Relaxed structures: Cs2K2OsO4

In Cs2K2OsO4, one Os atom in 4 was replaced by In or Sb. All runs used one cell of 36 atoms, in which the atoms and the lattice relaxed.

Cs2K2OsO4 (C2/m), spin-polarized, relaxed in r2SCAN:
{"group": "C2/m", "cell": {"a": 9.343, "b": 6.444, "c": 6.757, "beta": 102.59}, "sites": [["Cs", "4i", 0.1949, 0, 0.5868], ["K", "4i", 0.1312, 0.5, 0.8914], ["O", "8j", 0.0909, 0.208, 0.1833], ["Os", "2a", 0, 0, 0]]}

Cs2K2OsO4 (C2/m), spin-polarized, relaxed in r2SCAN+D3(BJ)-ATM:
{"group": "C2/m", "cell": {"a": 9.255, "b": 6.422, "c": 6.714, "beta": 101.97}, "sites": [["Cs", "4i", 0.1953, 0, 0.5874], ["K", "4i", 0.1317, 0.5, 0.8895], ["O", "8j", 0.09, 0.2085, 0.1842], ["Os", "2a", 0, 0, 0]]}

In substituting for Os in Cs2K2OsO4 (C2/m), 1 in 4, spin-polarized, relaxed in r2SCAN:
{"group": "C2/m", "cell": {"a": 13.597, "b": 13.023, "c": 9.351, "beta": 102.55}, "sites": [["Cs", "4i", 0.2098, 0, 0.8115], ["Cs", "4i", 0.2115, 0.5, 0.7997], ["Cs", "8j", 0.2042, 0.2516, 0.3032], ["In", "2a", 0, 0, 0], ["K", "4i", 0.0501, 0.5, 0.3648], ["K", "4i", 0.0609, 0, 0.3711], ["K", "8j", 0.0556, 0.2482, 0.8751], ["O", "8j", 0.0868, 0.1451, 0.5959], ["O", "8j", 0.0878, 0.3981, 0.0967], ["O", "8j", 0.091, 0.3505, 0.5832], ["O", "8j", 0.1006, 0.1144, 0.104], ["Os", "2b", 0, 0.5, 0], ["Os", "4h", 0, 0.2479, 0.5]]}

In substituting for Os in Cs2K2OsO4 (C2/m), 1 in 4, spin-polarized, relaxed in PBEsol:
{"group": "C2/m", "cell": {"a": 13.465, "b": 12.91, "c": 9.352, "beta": 103.41}, "sites": [["Cs", "4i", 0.2113, 0, 0.8112], ["Cs", "4i", 0.2121, 0.5, 0.8019], ["Cs", "8j", 0.2047, 0.2514, 0.3054], ["In", "2a", 0, 0, 0], ["K", "4i", 0.0499, 0.5, 0.3656], ["K", "4i", 0.0613, 0, 0.3722], ["K", "8j", 0.0561, 0.2477, 0.8757], ["O", "8j", 0.0877, 0.1446, 0.5985], ["O", "8j", 0.0889, 0.3975, 0.0981], ["O", "8j", 0.0923, 0.3514, 0.5851], ["O", "8j", 0.1015, 0.1155, 0.1071], ["Os", "2b", 0, 0.5, 0], ["Os", "4h", 0, 0.2481, 0.5]]}

In substituting for Os in Cs2K2OsO4 (C2/m), 1 in 4, spin-polarized, relaxed in r2SCAN+D3(BJ)-ATM:
{"group": "C2/m", "cell": {"a": 13.504, "b": 12.975, "c": 9.26, "beta": 101.91}, "sites": [["Cs", "4i", 0.209, 0, 0.8125], ["Cs", "4i", 0.2104, 0.5, 0.7991], ["Cs", "8j", 0.2045, 0.2517, 0.3025], ["In", "2a", 0, 0, 0], ["K", "4i", 0.0516, 0.5, 0.3648], ["K", "4i", 0.0621, 0, 0.3705], ["K", "8j", 0.0564, 0.2484, 0.8742], ["O", "8j", 0.087, 0.1448, 0.5956], ["O", "8j", 0.0885, 0.3978, 0.0954], ["O", "8j", 0.0914, 0.3508, 0.5825], ["O", "8j", 0.1012, 0.1145, 0.1026], ["Os", "2b", 0, 0.5, 0], ["Os", "4h", 0, 0.2478, 0.5]]}

Sb substituting for Os in Cs2K2OsO4 (C2/m), 1 in 4, spin-polarized, relaxed in r2SCAN:
{"group": "C2/m", "cell": {"a": 13.63, "b": 12.979, "c": 9.41, "beta": 103.09}, "sites": [["Cs", "4i", 0.2036, 0.5, 0.8044], ["Cs", "4i", 0.2125, 0, 0.8018], ["Cs", "8j", 0.207, 0.2499, 0.3058], ["K", "4i", 0.0532, 0.5, 0.3699], ["K", "4i", 0.0589, 0, 0.3784], ["K", "8j", 0.0539, 0.2541, 0.8692], ["O", "8j", 0.0895, 0.1456, 0.5952], ["O", "8j", 0.09, 0.397, 0.0947], ["O", "8j", 0.0903, 0.3526, 0.5926], ["O", "8j", 0.0958, 0.1097, 0.0978], ["Os", "2b", 0, 0.5, 0], ["Os", "4h", 0, 0.2491, 0.5], ["Sb", "2a", 0, 0, 0]]}

Sb substituting for Os in Cs2K2OsO4 (C2/m), 1 in 4, spin-polarized, relaxed in PBEsol:
{"group": "C2/m", "cell": {"a": 13.501, "b": 12.876, "c": 9.386, "beta": 103.73}, "sites": [["Cs", "4i", 0.2043, 0.5, 0.805], ["Cs", "4i", 0.213, 0, 0.8046], ["Cs", "8j", 0.2075, 0.2503, 0.3066], ["K", "4i", 0.0536, 0.5, 0.37], ["K", "4i", 0.0594, 0, 0.378], ["K", "8j", 0.0545, 0.2533, 0.8704], ["O", "8j", 0.0899, 0.145, 0.5975], ["O", "8j", 0.0908, 0.3966, 0.0967], ["O", "8j", 0.091, 0.353, 0.5939], ["O", "8j", 0.098, 0.1115, 0.1001], ["Os", "2b", 0, 0.5, 0], ["Os", "4h", 0, 0.249, 0.5], ["Sb", "2a", 0, 0, 0]]}

Sb substituting for Os in Cs2K2OsO4 (C2/m), 1 in 4, spin-polarized, relaxed in r2SCAN+D3(BJ)-ATM:
{"group": "C2/m", "cell": {"a": 13.535, "b": 12.937, "c": 9.315, "beta": 102.37}, "sites": [["Cs", "4i", 0.2034, 0.5, 0.8036], ["Cs", "4i", 0.2121, 0, 0.8022], ["Cs", "8j", 0.2066, 0.2501, 0.3053], ["K", "4i", 0.0541, 0.5, 0.3692], ["K", "4i", 0.0601, 0, 0.3775], ["K", "8j", 0.0551, 0.2539, 0.8687], ["O", "8j", 0.0898, 0.1453, 0.5947], ["O", "8j", 0.0905, 0.3968, 0.0937], ["O", "8j", 0.0908, 0.3529, 0.5912], ["O", "8j", 0.0964, 0.11, 0.0966], ["Os", "2b", 0, 0.5, 0], ["Os", "4h", 0, 0.2491, 0.5], ["Sb", "2a", 0, 0, 0]]}
